Relaxed structures from a DFT study of N on O's site in amorphous In-Zn oxide (In:Zn = 1:1)

They can include metastable forms and reference structures, such as a clean host or a free molecule. Learned potentials proposed many of the starting structures, and made any amorphous part.

A periodic cell (In36NO89Zn36, charge +1), relaxed in r2SCAN:
162
Lattice="12.7732 0 0 0 12.7732 0 0 0 12.7732" pbc="T T T"
In 10.298 3.662 0.009
O 10.917 9.584 0.08
O 5.102 8.775 0.187
O 7.161 0.969 0.399
O 8.901 5.133 0.402
Zn 9.801 6.902 0.391
Zn 3.464 11.934 0.396
O 2.001 0.403 0.492
O 4.395 3.151 0.506
Zn 1.835 9.479 0.548
Zn 6.652 11.834 0.519
O 0.952 7.797 0.559
In 0.169 12.047 0.713
O 3.108 5.796 0.979
O 8.234 8.028 0.985
O 6.112 5.722 1.05
In 9.208 9.929 1.161
Zn 9.081 0.99 1.252
Zn 5.79 1.969 1.346
Zn 0.151 2.419 1.278
Zn 12.069 8.633 1.334
O 11.666 3.875 1.548
O 3.122 10.418 1.599
O 4.571 0.452 1.728
O 9.137 11.965 1.749
O 0.393 10.323 1.843
O 12.115 0.759 1.863
O 9.148 2.799 1.921
O 11.017 7.079 1.929
O 1.832 3.182 2.018
Zn 7.896 4.444 2.05
Zn 4.812 4.631 2.06
Zn 1.986 6.905 2.084
Zn 6.933 7.141 2.211
In 4.908 9.558 2.199
O 6.508 10.94 2.299
In 2.885 1.426 2.392
Zn 12.032 5.492 2.549
O 6.381 3.313 2.643
O 5.489 7.917 3.218
O 8.113 6.012 3.315
Zn 5.191 12.247 3.255
O 0.931 5.874 3.381
O 9.378 9.475 3.353
In 1.966 10.543 3.431
In 10.397 3.078 3.538
In 8.261 11.445 3.528
O 3.915 5.259 3.634
O 2.267 8.33 3.557
O 1.804 0.116 3.671
In 9.886 7.193 3.743
In 12.467 0.14 3.888
In 2.19 4.177 3.948
O 4.055 10.86 3.928
O 6.643 0.377 4.089
O 10.812 5.038 4.113
O 10.613 12.052 4.24
O 11.688 8.15 4.426
O 11.851 2.028 4.523
N 3.516 2.347 4.482
In 6.802 2.425 4.513
In 4.044 7.139 4.549
In 11.008 10.064 4.779
O 0.288 10.903 4.758
O 8.978 2.124 4.954
In 0.785 7.452 4.979
O 4.74 2.809 5.203
Zn 7.557 5.813 5.204
Zn 9.761 0.389 5.569
O 8.372 11.601 5.552
O 1.162 3.854 5.712
In 2.522 0.966 5.774
O 5.717 6.273 5.789
O 9.288 6.648 5.798
Zn 4.17 10.588 5.801
O 7.188 4.002 5.916
O 2.482 6.588 5.927
Zn 6.583 12.372 5.898
Zn 10.88 5.447 6.048
O 4.196 8.677 6.098
In 12.409 2.699 6.441
O 5.929 10.716 6.517
O 2.733 11.72 6.524
Zn 0.914 10.904 6.618
O 0.595 0.889 6.661
Zn 8.777 3.151 6.677
In 5.103 4.458 6.665
O 12.475 6.348 6.691
Zn 5.843 7.929 6.827
O 1.022 8.915 6.798
O 10.226 9.696 6.754
Zn 8.181 10.16 6.823
O 6.922 1.16 6.962
O 10.682 3.714 7.101
In 1.472 5.253 7.235
Zn 9.484 7.807 7.333
O 10.294 0.173 7.425
O 7.573 8.402 7.528
O 3.393 1.535 7.658
In 2.922 8.394 7.712
O 3.364 4.626 7.982
Zn 10.796 11.088 8.031
In 12.586 7.91 8.174
In 8.449 0.501 8.283
In 5.372 1.604 8.254
O 12.745 11.261 8.302
Zn 5.854 10.677 8.412
O 7.817 11.274 8.425
Zn 3.071 12.15 8.425
Zn 0.211 0.495 8.532
O 0.728 3.563 8.483
O 5.742 3.661 8.545
O 4.913 7.35 8.554
O 8.622 2.629 8.675
Zn 2.602 2.886 8.776
O 1.722 6.884 8.787
O 10.68 7.569 8.84
O 4.942 12.343 8.865
Zn 10.485 2.985 9.007
O 2.962 10.044 9.086
Zn 7.463 4.188 9.235
O 8.289 5.88 9.27
In 7.025 7.637 9.484
O 11.761 1.605 9.636
In 3.631 6.058 9.565
O 1.767 0.039 9.745
O 6.026 9.648 10.024
O 10.375 10.856 9.983
Zn 10.017 6.041 10.109
In 1.027 10.787 10.145
O 0.101 8.8 10.222
O 8.682 0.146 10.377
O 5.984 1.49 10.385
In 8.225 10.691 10.37
In 0.059 3.635 10.469
O 10.778 4.156 10.637
O 8.591 8.632 10.605
O 3.072 2.561 10.658
Zn 5.177 12.596 10.714
In 10.786 0.135 10.834
In 10.738 8.868 10.818
In 4.131 9.604 11.01
O 3.203 7.641 11.105
In 5.03 3.2 11.191
O 7.144 3.73 11.249
O 1.234 5.2 11.246
O 4.18 5.063 11.252
In 1.082 7.237 11.285
Zn 1.879 1.121 11.386
In 7.888 1.777 11.376
O 6.401 6.948 11.358
O 12.501 12.016 11.514
O 10.924 6.902 11.587
O 2.319 10.498 11.778
O 4.998 11.48 12.121
O 9.905 1.656 12.229
O 0.764 2.643 12.163
Zn 7.281 5.452 12.163
Zn 7.054 8.65 12.262
O 7.799 10.549 12.406
In 2.465 4.072 12.648
In 4.592 6.737 12.582

A periodic cell (In36NO89Zn36, charge +1), relaxed in HSE06:
162
Lattice="12.7732 0 0 0 12.7732 0 0 0 12.7732" pbc="T T T"
O 10.898 9.562 0.072
O 5.085 8.774 0.202
O 7.15 0.969 0.401
O 8.899 5.119 0.401
Zn 9.78 6.907 0.402
O 2.01 0.425 0.482
O 4.411 3.18 0.473
Zn 6.665 11.823 0.529
Zn 3.48 11.967 0.452
O 0.958 7.819 0.556
Zn 1.827 9.511 0.567
In 0.206 12.075 0.702
O 3.1 5.821 0.919
O 6.108 5.744 1.039
O 8.218 8.05 0.987
In 9.213 9.93 1.152
Zn 9.067 0.99 1.258
Zn 5.771 1.974 1.336
Zn 0.177 2.442 1.268
Zn 12.067 8.629 1.312
O 11.674 3.88 1.49
O 3.125 10.432 1.618
O 4.537 0.493 1.777
O 0.393 10.355 1.834
O 9.088 11.954 1.761
O 12.15 0.765 1.855
O 9.166 2.794 1.945
O 11.001 7.086 1.939
O 1.85 3.193 2.037
Zn 4.822 4.629 2.028
Zn 7.915 4.443 2.059
Zn 1.985 6.89 2.072
Zn 6.924 7.146 2.216
In 4.889 9.55 2.21
O 6.473 10.938 2.31
In 2.866 1.451 2.466
Zn 12.004 5.475 2.527
O 6.393 3.309 2.634
O 5.481 7.93 3.237
O 0.906 5.871 3.345
O 8.116 6.025 3.316
O 9.378 9.467 3.345
Zn 5.167 12.242 3.269
In 1.955 10.531 3.437
O 2.255 8.332 3.548
In 8.228 11.392 3.523
In 10.38 3.053 3.567
O 3.901 5.276 3.57
O 1.789 0.119 3.695
In 9.89 7.187 3.749
In 12.46 0.118 3.864
O 4.032 10.848 3.942
In 2.188 4.221 3.967
O 6.601 0.378 4.121
O 10.802 5.007 4.104
O 10.625 12.024 4.234
O 11.819 1.981 4.527
N 3.49 2.37 4.519
In 6.786 2.416 4.493
In 4.042 7.12 4.544
O 11.681 8.14 4.451
In 11.003 10.052 4.779
O 0.289 10.885 4.759
O 8.955 2.098 4.95
In 0.786 7.436 4.956
O 4.721 2.819 5.182
Zn 7.562 5.8 5.204
Zn 9.745 0.354 5.55
O 8.352 11.571 5.523
O 1.124 3.851 5.695
In 2.521 0.968 5.797
O 5.707 6.245 5.788
O 2.452 6.468 5.79
O 9.3 6.639 5.793
Zn 4.166 10.557 5.808
O 7.183 3.978 5.893
Zn 6.585 12.364 5.92
Zn 10.897 5.438 6.04
O 4.151 8.637 6.124
In 12.399 2.684 6.414
O 5.912 10.709 6.547
O 2.736 11.724 6.535
Zn 0.927 10.88 6.62
O 0.613 0.919 6.691
Zn 8.769 3.115 6.671
In 5.115 4.428 6.655
O 12.492 6.338 6.694
O 10.21 9.706 6.742
Zn 5.825 7.896 6.835
O 1.053 8.887 6.81
Zn 8.16 10.158 6.835
O 6.927 1.131 7.011
O 10.692 3.693 7.079
In 1.487 5.242 7.207
Zn 9.489 7.82 7.322
O 10.272 0.154 7.41
O 7.564 8.388 7.528
O 3.417 1.542 7.659
In 2.938 8.453 7.78
O 3.383 4.638 7.953
Zn 10.802 11.083 8.032
In 12.617 7.88 8.174
In 8.463 0.496 8.302
In 5.38 1.594 8.277
O 12.756 11.249 8.307
Zn 5.857 10.696 8.446
O 7.82 11.275 8.444
Zn 3.068 12.165 8.436
Zn 0.214 0.489 8.545
O 0.748 3.593 8.506
O 5.753 3.646 8.525
O 4.922 7.369 8.572
O 8.641 2.626 8.665
O 1.774 6.889 8.739
Zn 2.616 2.902 8.764
O 10.709 7.571 8.821
O 4.934 12.353 8.896
Zn 10.505 2.98 9
O 2.967 10.074 9.117
Zn 7.473 4.175 9.236
O 8.272 5.884 9.276
In 3.646 6.059 9.535
In 7.031 7.648 9.489
O 11.75 1.587 9.639
O 1.761 0.036 9.763
O 10.383 10.854 9.989
Zn 10.009 6.05 10.095
O 6.016 9.655 10.057
O 0.12 8.779 10.22
In 1.019 10.794 10.159
O 8.693 0.152 10.386
O 5.991 1.5 10.399
In 8.249 10.691 10.373
In 0.078 3.692 10.473
O 3.107 2.569 10.641
O 10.802 4.155 10.633
O 8.6 8.646 10.577
Zn 5.174 12.613 10.738
In 10.787 0.14 10.839
In 10.745 8.858 10.808
In 4.134 9.626 11.044
O 3.227 7.657 11.08
In 5.043 3.219 11.177
O 7.153 3.721 11.248
O 4.204 5.08 11.213
O 1.253 5.242 11.239
In 1.138 7.269 11.303
Zn 1.904 1.152 11.38
In 7.882 1.769 11.388
O 6.416 6.964 11.36
O 12.473 11.996 11.529
O 10.874 6.912 11.583
O 2.309 10.488 11.776
O 0.803 2.69 12.144
O 4.99 11.503 12.149
O 9.888 1.665 12.231
Zn 7.276 5.449 12.163
Zn 7.045 8.666 12.26
O 7.812 10.555 12.398
In 2.483 4.09 12.631
In 4.603 6.744 12.554
In 10.292 3.662 12.771

A periodic cell (In36NO89Zn36, net moment 1 μB), relaxed in r2SCAN:
162
Lattice="12.7732 0 0 0 12.7732 0 0 0 12.7732" pbc="T T T"
O 10.759 9.227 0.049
O 2.102 0.38 0.212
O 8.953 5.341 0.286
Zn 9.909 7.047 0.318
O 5.084 8.778 0.273
Zn 3.522 11.843 0.341
Zn 1.801 9.442 0.414
O 7.252 0.923 0.451
O 4.22 3.025 0.552
O 0.916 7.762 0.561
Zn 6.666 11.848 0.562
In 0.308 12.14 0.787
O 11.871 4.186 1.012
Zn 12.733 2.487 1.075
O 3.117 5.762 1.083
O 8.212 8.039 1.107
In 9.198 9.925 1.147
Zn 9.22 1.062 1.231
Zn 5.804 1.93 1.223
O 6.135 5.689 1.155
Zn 12.059 8.621 1.413
O 3.09 10.341 1.515
O 4.556 0.398 1.689
O 11.885 0.848 1.656
O 0.316 10.25 1.713
O 9.191 11.975 1.704
O 1.665 3.212 1.849
O 9.199 2.956 1.882
Zn 7.726 4.437 1.889
Zn 4.716 4.568 1.89
O 11.015 7.07 1.939
In 2.738 1.389 2.014
Zn 1.957 6.959 2.056
Zn 6.954 7.076 2.31
In 4.883 9.583 2.265
Zn 11.965 5.408 2.447
O 6.469 11.089 2.463
O 6.192 3.227 2.655
O 1.44 12.61 2.836
O 5.414 7.863 3.21
O 0.865 5.874 3.314
In 1.866 10.492 3.303
Zn 5.067 12.306 3.329
O 8.115 5.923 3.434
O 9.424 9.504 3.357
O 2.216 8.306 3.514
In 8.405 11.406 3.508
In 12.334 0.217 3.727
In 1.992 4.16 3.722
In 9.915 7.143 3.733
In 10.094 3.131 3.752
O 3.986 4.861 3.756
O 3.94 10.782 3.888
N 3.071 2.047 4.08
O 10.853 5.025 4.104
O 10.522 12.102 4.299
O 11.815 2.114 4.396
In 5.048 2.884 4.355
O 11.709 8.189 4.379
In 4.13 6.952 4.562
O 0.253 11 4.695
O 5.165 0.707 4.822
In 11.052 10.093 4.76
In 0.776 7.432 4.924
O 8.815 2.096 4.993
Zn 7.722 5.838 5.403
O 8.1 11.866 5.439
O 1.379 3.727 5.635
Zn 9.637 0.462 5.657
O 5.832 6.342 5.746
Zn 4.236 10.557 5.739
In 2.675 0.945 5.819
O 2.505 6.56 5.813
O 9.454 6.75 5.796
Zn 6.381 12.605 6.001
Zn 10.857 5.374 6.124
O 4.23 8.637 6.138
Zn 7.6 2.883 6.221
In 12.495 2.679 6.332
O 5.543 3.186 6.29
O 0.652 0.844 6.546
Zn 0.899 10.974 6.54
O 2.765 11.688 6.479
O 12.554 6.277 6.622
O 5.955 10.76 6.553
O 0.949 8.94 6.688
O 10.071 9.849 6.659
Zn 5.904 8.004 6.837
Zn 8.045 10.341 6.771
O 7.694 4.65 6.995
O 10.873 3.675 7.102
O 7.091 1.193 7.227
In 1.589 5.204 7.151
Zn 9.503 7.989 7.261
In 5.414 5.002 7.369
O 10.269 0.178 7.46
O 3.418 1.553 7.648
O 7.604 8.443 7.577
In 2.822 8.483 7.611
Zn 10.781 11.104 8.018
O 3.396 4.689 8.141
In 12.615 7.841 8.107
O 12.736 11.245 8.234
In 5.389 1.806 8.262
Zn 0.19 0.485 8.432
O 0.807 3.529 8.381
Zn 3.115 12.121 8.402
In 8.532 0.499 8.531
O 5.187 6.884 8.54
Zn 5.841 10.731 8.466
O 7.817 11.285 8.5
O 1.766 6.935 8.626
Zn 2.655 2.921 8.762
O 10.682 7.54 8.755
O 4.957 12.423 8.829
Zn 10.504 2.946 8.854
Zn 7.805 4.18 8.926
O 2.991 10.036 9.027
O 5.847 3.752 9.071
O 8.694 2.485 9.349
In 7.057 7.6 9.537
O 1.741 0.007 9.644
O 11.799 1.566 9.603
In 3.459 6.104 9.74
O 8.288 5.787 9.858
O 10.413 10.812 9.944
O 5.978 9.542 9.963
Zn 10.198 6.011 10.068
O 0.126 8.796 10.119
In 1.002 10.793 10.115
O 6.079 1.473 10.393
In 0.081 3.594 10.351
In 8.257 10.64 10.427
O 10.858 4.179 10.502
O 3.224 2.527 10.568
O 8.645 8.587 10.624
O 8.754 12.763 10.607
In 10.778 8.861 10.707
Zn 5.228 12.629 10.695
In 10.86 0.162 10.919
O 1.357 5.209 11.011
In 4.139 9.564 11.019
Zn 1.987 1.148 11.202
In 5.14 3.263 11.157
O 3.137 7.652 11.182
In 7.957 1.812 11.375
O 4.145 5.063 11.391
O 6.358 7.001 11.432
In 0.733 7.135 11.359
O 11.268 6.894 11.483
O 12.475 11.881 11.599
O 2.341 10.499 11.702
Zn 7.457 5.469 11.813
O 0.843 2.625 12.014
O 7.052 3.585 11.988
O 5.058 11.437 12.052
O 9.989 1.737 12.23
Zn 7.018 8.603 12.394
O 7.735 10.477 12.455
In 2.45 4.08 12.573
In 10.229 3.792 12.662
In 4.618 6.732 12.666

A periodic cell (In36NO89Zn36, net moment 1 μB), relaxed in HSE06:
162
Lattice="12.7732 0 0 0 12.7732 0 0 0 12.7732" pbc="T T T"
O 10.738 9.235 0.04
O 2.079 0.392 0.237
O 8.971 5.335 0.29
Zn 9.899 7.056 0.33
O 5.056 8.767 0.289
O 7.218 0.922 0.42
Zn 1.793 9.466 0.435
Zn 3.512 11.86 0.356
O 4.265 3.076 0.483
O 0.913 7.782 0.54
Zn 6.663 11.833 0.561
In 0.299 12.142 0.769
O 11.847 4.159 1.033
O 3.12 5.771 1.05
Zn 0.009 2.508 1.086
O 6.139 5.705 1.148
O 8.196 8.063 1.101
In 9.187 9.932 1.135
Zn 9.134 1.069 1.23
Zn 5.769 1.928 1.21
Zn 12.05 8.629 1.382
O 3.083 10.36 1.53
O 11.924 0.853 1.645
O 4.514 0.419 1.691
O 0.299 10.273 1.696
O 9.125 11.97 1.713
O 9.187 2.95 1.908
O 1.712 3.189 1.908
Zn 7.727 4.444 1.907
Zn 4.73 4.563 1.865
Zn 1.94 6.955 2.031
O 11.004 7.084 1.952
In 2.691 1.344 2.086
Zn 6.944 7.088 2.309
In 4.848 9.567 2.279
Zn 11.938 5.407 2.443
O 6.443 11.05 2.448
O 6.194 3.221 2.636
O 1.413 12.591 2.872
O 5.379 7.854 3.219
O 0.848 5.87 3.276
O 9.419 9.5 3.346
In 1.838 10.492 3.305
Zn 5.045 12.286 3.308
O 8.114 5.954 3.442
O 2.134 8.341 3.473
In 8.369 11.361 3.508
In 12.295 0.196 3.696
In 2.009 4.213 3.744
O 4.011 4.816 3.732
In 9.917 7.137 3.744
In 10.094 3.108 3.76
O 3.918 10.771 3.899
N 3.12 1.966 4.133
O 10.837 4.999 4.105
In 5.078 2.845 4.336
O 10.509 12.077 4.275
O 11.796 2.075 4.403
O 11.688 8.179 4.413
In 4.166 6.894 4.576
O 5.315 0.716 4.734
O 0.225 10.992 4.703
In 11.034 10.083 4.764
In 0.773 7.434 4.891
O 8.832 2.089 5.01
Zn 7.736 5.846 5.42
O 8.103 11.813 5.434
Zn 9.628 0.428 5.643
O 1.391 3.68 5.625
O 2.473 6.437 5.642
Zn 4.222 10.536 5.745
O 5.838 6.336 5.762
O 9.468 6.746 5.802
In 2.618 0.969 5.883
Zn 6.397 12.584 5.997
Zn 10.877 5.376 6.121
Zn 7.597 2.857 6.229
O 4.178 8.602 6.185
In 12.483 2.683 6.309
O 5.554 3.176 6.264
Zn 0.885 10.98 6.539
O 2.754 11.702 6.498
O 0.635 0.876 6.598
O 12.589 6.265 6.61
O 5.931 10.75 6.57
O 0.948 8.931 6.686
O 10.081 9.846 6.664
Zn 8.038 10.324 6.795
Zn 5.874 7.983 6.88
O 7.695 4.632 6.993
O 10.905 3.682 7.115
In 1.617 5.196 7.113
O 7.088 1.17 7.244
Zn 9.509 7.991 7.266
In 5.441 4.97 7.358
O 10.254 0.164 7.455
O 7.601 8.436 7.578
O 3.432 1.57 7.668
In 2.789 8.59 7.663
Zn 10.794 11.105 8.023
O 3.417 4.718 8.11
In 12.636 7.809 8.094
O 12.749 11.254 8.249
In 5.4 1.786 8.272
O 0.832 3.571 8.406
Zn 3.108 12.143 8.425
Zn 0.195 0.493 8.474
In 8.541 0.495 8.528
Zn 5.846 10.743 8.488
O 7.815 11.287 8.521
O 5.254 6.84 8.551
O 1.819 6.955 8.565
O 10.716 7.524 8.741
Zn 2.678 2.96 8.771
O 4.952 12.428 8.845
Zn 10.523 2.948 8.869
Zn 7.808 4.181 8.933
O 5.849 3.726 9.052
O 2.972 10.088 9.065
O 8.706 2.479 9.336
In 7.074 7.605 9.549
O 11.8 1.573 9.629
O 1.74 0.018 9.68
In 3.501 6.14 9.698
O 8.3 5.793 9.857
O 10.43 10.8 9.947
O 5.94 9.52 9.964
Zn 10.209 6.012 10.077
O 0.143 8.787 10.103
In 0.992 10.807 10.131
O 6.076 1.478 10.398
In 0.101 3.641 10.36
In 8.304 10.644 10.422
O 10.88 4.181 10.52
O 3.235 2.553 10.577
O 8.666 8.598 10.588
O 8.779 12.771 10.596
In 10.792 8.855 10.696
Zn 5.231 12.637 10.707
In 10.858 0.194 10.933
O 1.356 5.243 11.021
In 4.132 9.575 11.044
In 5.157 3.286 11.14
O 3.159 7.663 11.146
Zn 1.998 1.179 11.224
O 4.16 5.09 11.341
In 7.951 1.811 11.353
O 6.378 7.018 11.441
In 0.739 7.152 11.357
O 11.275 6.914 11.482
O 12.451 11.891 11.597
O 2.327 10.498 11.708
Zn 7.477 5.481 11.817
O 7.077 3.596 11.928
O 0.873 2.679 12.018
O 5.04 11.441 12.059
O 9.958 1.742 12.24
Zn 6.989 8.629 12.4
O 7.741 10.484 12.428
In 2.492 4.094 12.539
In 4.626 6.729 12.641
In 10.225 3.778 12.676

A periodic cell (In36NO89Zn36, charge -1), relaxed in r2SCAN:
162
Lattice="12.7732 0 0 0 12.7732 0 0 0 12.7732" pbc="T T T"
O 10.758 9.217 0.067
O 2.123 0.389 0.224
O 8.96 5.35 0.276
Zn 9.919 7.046 0.324
O 5.102 8.778 0.268
O 7.244 0.928 0.446
Zn 1.814 9.427 0.41
Zn 3.537 11.85 0.365
O 4.266 3.047 0.517
O 0.93 7.747 0.562
Zn 6.649 11.855 0.567
In 0.338 12.132 0.786
Zn 12.764 2.471 1.049
O 11.842 4.146 1.051
O 3.146 5.781 1.074
O 8.215 8.042 1.112
Zn 9.195 1.062 1.231
Zn 5.795 1.939 1.227
O 6.147 5.683 1.165
In 9.196 9.929 1.156
Zn 12.073 8.603 1.419
O 3.099 10.326 1.511
O 11.907 0.839 1.649
O 4.567 0.387 1.688
O 1.683 3.241 1.748
O 0.327 10.234 1.707
O 9.193 11.98 1.715
O 9.169 2.956 1.884
Zn 7.698 4.429 1.906
Zn 4.709 4.593 1.932
O 11.03 7.048 1.939
In 2.741 1.402 2.063
Zn 1.967 6.927 2.07
Zn 6.954 7.08 2.315
In 4.898 9.583 2.265
Zn 11.996 5.391 2.46
O 6.477 11.094 2.47
O 6.167 3.22 2.679
O 1.445 12.58 2.83
O 5.428 7.874 3.223
O 0.89 5.848 3.328
In 1.872 10.469 3.305
Zn 5.056 12.316 3.341
O 8.118 5.921 3.433
O 9.425 9.501 3.362
O 2.22 8.284 3.531
In 8.407 11.403 3.519
In 12.344 0.208 3.72
In 10.094 3.127 3.742
In 9.925 7.125 3.731
In 1.986 4.074 3.76
O 3.958 4.932 3.766
O 3.943 10.771 3.884
N 2.952 2.16 4.05
O 10.851 5.02 4.108
In 4.957 2.806 4.336
O 10.531 12.09 4.296
O 11.785 2.083 4.407
O 11.72 8.186 4.352
In 4.113 6.96 4.571
O 0.255 10.993 4.691
In 11.06 10.084 4.763
O 5.151 0.645 4.884
In 0.768 7.402 4.934
O 8.81 2.086 4.977
Zn 7.718 5.834 5.399
O 8.129 11.848 5.457
Zn 9.655 0.467 5.649
In 2.726 0.934 5.723
O 1.173 3.925 5.658
O 5.836 6.356 5.75
Zn 4.258 10.569 5.738
O 9.456 6.745 5.794
O 2.51 6.647 5.922
Zn 6.411 12.584 6.012
Zn 10.87 5.364 6.128
O 4.253 8.655 6.13
Zn 7.568 2.872 6.178
In 12.489 2.665 6.335
O 5.534 3.181 6.252
O 0.681 0.849 6.538
Zn 0.907 10.995 6.536
O 2.772 11.69 6.452
O 5.981 10.731 6.563
O 12.51 6.343 6.656
O 0.932 8.966 6.69
O 10.092 9.835 6.668
Zn 5.915 8.016 6.833
Zn 8.061 10.33 6.789
O 7.688 4.634 6.975
O 10.867 3.672 7.113
O 7.096 1.196 7.232
In 1.538 5.242 7.207
In 5.4 4.992 7.34
Zn 9.514 7.972 7.262
O 10.268 0.172 7.455
O 3.413 1.547 7.601
O 7.619 8.434 7.586
In 2.809 8.451 7.569
Zn 10.786 11.107 8.023
O 3.384 4.698 8.132
In 12.598 7.899 8.123
In 5.378 1.806 8.242
O 12.738 11.254 8.233
Zn 0.203 0.498 8.422
O 0.808 3.526 8.415
Zn 3.107 12.155 8.362
In 8.537 0.505 8.531
O 5.195 6.88 8.536
Zn 5.835 10.732 8.47
O 7.818 11.289 8.508
Zn 2.656 2.909 8.735
O 1.733 6.948 8.682
O 10.669 7.562 8.781
O 4.946 12.422 8.823
Zn 10.508 2.948 8.861
Zn 7.801 4.176 8.904
O 5.842 3.752 9.049
O 2.99 10.015 9.005
O 8.697 2.489 9.351
In 7.062 7.596 9.534
O 1.75 0.008 9.636
O 11.787 1.551 9.594
In 3.478 6.112 9.729
O 8.294 5.785 9.84
O 10.411 10.807 9.948
O 5.985 9.541 9.966
Zn 10.202 6.011 10.078
O 0.12 8.816 10.137
In 1.021 10.796 10.103
O 6.093 1.472 10.375
In 0.078 3.599 10.364
In 8.254 10.646 10.433
O 3.262 2.484 10.524
O 10.853 4.177 10.515
O 8.635 8.59 10.65
O 8.766 12.764 10.606
In 10.774 8.863 10.725
Zn 5.208 12.65 10.69
In 10.871 0.16 10.926
In 4.137 9.57 11.004
O 1.351 5.2 11.051
Zn 2.012 1.142 11.203
In 5.145 3.262 11.15
O 3.148 7.654 11.181
In 0.758 7.142 11.345
In 7.96 1.809 11.368
O 4.146 5.064 11.375
O 6.368 6.994 11.43
O 11.28 6.896 11.484
O 12.485 11.874 11.601
O 2.344 10.495 11.701
Zn 7.471 5.467 11.804
O 0.842 2.592 11.979
O 7.068 3.59 11.961
O 5.053 11.443 12.039
O 9.987 1.731 12.238
Zn 7.031 8.603 12.389
O 7.736 10.491 12.464
In 2.457 4.078 12.597
In 10.218 3.784 12.675
In 4.633 6.729 12.66

A periodic cell (In36NO89Zn36, charge -1), relaxed in HSE06:
162
Lattice="12.7732 0 0 0 12.7732 0 0 0 12.7732" pbc="T T T"
O 10.738 9.223 0.065
O 2.11 0.388 0.237
O 8.975 5.344 0.277
Zn 9.906 7.057 0.342
O 5.088 8.767 0.279
O 7.217 0.936 0.429
Zn 1.815 9.438 0.419
Zn 3.535 11.858 0.387
O 4.283 3.085 0.463
O 0.932 7.757 0.554
Zn 6.642 11.85 0.555
In 0.341 12.122 0.759
Zn 0.033 2.477 1.023
O 11.845 4.124 1.048
O 3.162 5.808 1.067
O 8.201 8.065 1.105
In 9.184 9.939 1.145
Zn 9.125 1.073 1.231
Zn 5.759 1.946 1.215
O 6.153 5.692 1.166
Zn 12.068 8.606 1.391
O 3.097 10.33 1.522
O 11.956 0.835 1.625
O 4.53 0.412 1.701
O 0.323 10.25 1.689
O 9.147 11.982 1.723
O 1.715 3.237 1.763
O 9.16 2.959 1.912
Zn 7.693 4.437 1.924
Zn 4.721 4.604 1.938
O 11.029 7.049 1.952
In 2.702 1.375 2.108
Zn 1.956 6.927 2.073
Zn 6.946 7.094 2.318
In 4.879 9.567 2.269
Zn 11.99 5.379 2.457
O 6.455 11.071 2.454
O 6.143 3.217 2.676
O 1.435 12.567 2.862
O 5.4 7.869 3.234
O 0.89 5.829 3.322
O 9.422 9.51 3.344
In 1.854 10.466 3.304
Zn 5.037 12.291 3.328
O 8.12 5.947 3.44
O 2.156 8.306 3.518
In 8.381 11.374 3.514
In 12.316 0.187 3.683
In 9.938 7.1 3.743
In 10.093 3.108 3.755
In 2.005 4.076 3.776
O 3.951 4.938 3.76
O 3.928 10.749 3.887
N 2.949 2.154 4.071
O 10.843 4.996 4.106
In 4.957 2.764 4.329
O 10.524 12.077 4.281
O 11.783 2.058 4.39
O 11.696 8.174 4.385
In 4.128 6.936 4.594
O 0.23 10.978 4.686
O 5.196 0.639 4.841
In 11.04 10.076 4.759
In 0.758 7.398 4.923
O 8.825 2.087 4.998
Zn 7.723 5.845 5.415
O 8.114 11.828 5.438
Zn 9.64 0.438 5.642
In 2.696 0.943 5.736
O 1.175 3.925 5.661
Zn 4.255 10.561 5.741
O 5.835 6.352 5.764
O 9.467 6.737 5.801
O 2.494 6.642 5.88
Zn 6.41 12.586 6.019
Zn 10.885 5.362 6.134
Zn 7.558 2.855 6.189
O 5.548 3.186 6.215
O 4.237 8.646 6.167
In 12.487 2.667 6.298
O 2.755 11.699 6.443
Zn 0.891 10.991 6.528
O 0.682 0.883 6.566
O 5.964 10.744 6.585
O 12.532 6.335 6.659
O 0.91 8.958 6.699
O 10.082 9.845 6.66
Zn 8.043 10.336 6.808
Zn 5.899 7.993 6.873
O 7.689 4.625 6.976
O 10.905 3.668 7.12
In 1.56 5.245 7.196
O 7.076 1.189 7.256
In 5.421 4.964 7.331
Zn 9.514 7.984 7.261
O 10.235 0.166 7.459
O 3.435 1.559 7.567
O 7.617 8.436 7.596
In 2.776 8.489 7.57
Zn 10.784 11.113 8.024
O 3.404 4.72 8.116
In 12.608 7.873 8.127
O 12.736 11.261 8.233
In 5.367 1.784 8.28
Zn 0.214 0.502 8.441
Zn 3.094 12.149 8.358
In 8.526 0.515 8.54
O 0.844 3.567 8.454
O 5.25 6.841 8.546
Zn 5.835 10.751 8.499
O 7.81 11.301 8.535
Zn 2.68 2.92 8.716
O 1.764 6.954 8.66
O 10.687 7.556 8.772
O 4.92 12.423 8.845
Zn 10.537 2.941 8.871
Zn 7.803 4.175 8.909
O 5.847 3.732 9.034
O 2.959 10.024 9.002
O 8.72 2.491 9.346
In 7.075 7.6 9.546
O 11.802 1.555 9.615
O 1.747 12.767 9.648
In 3.52 6.139 9.7
O 8.305 5.789 9.842
O 10.418 10.785 9.947
O 5.949 9.517 9.967
Zn 10.211 6.01 10.087
O 0.126 8.805 10.132
In 1.014 10.794 10.097
O 6.139 1.462 10.369
O 3.395 2.346 10.425
In 0.104 3.642 10.381
In 8.295 10.657 10.434
O 10.882 4.178 10.531
O 8.806 0.002 10.603
O 8.638 8.603 10.637
In 10.776 8.856 10.72
Zn 5.168 12.696 10.707
In 10.88 0.187 10.933
In 4.125 9.577 11.006
In 5.156 3.27 11.134
O 1.333 5.228 11.106
Zn 2.059 1.151 11.201
O 3.177 7.655 11.158
O 4.125 5.057 11.341
In 7.968 1.813 11.358
O 6.377 6.994 11.433
In 0.754 7.157 11.352
O 11.278 6.915 11.486
O 12.465 11.872 11.592
O 2.33 10.481 11.69
Zn 7.49 5.468 11.799
O 7.077 3.593 11.922
O 0.93 2.632 11.957
O 5.032 11.46 12.04
O 9.972 1.744 12.252
Zn 7.012 8.623 12.383
O 7.743 10.504 12.443
In 2.472 4.123 12.635
In 4.643 6.723 12.636
In 10.219 3.781 12.689
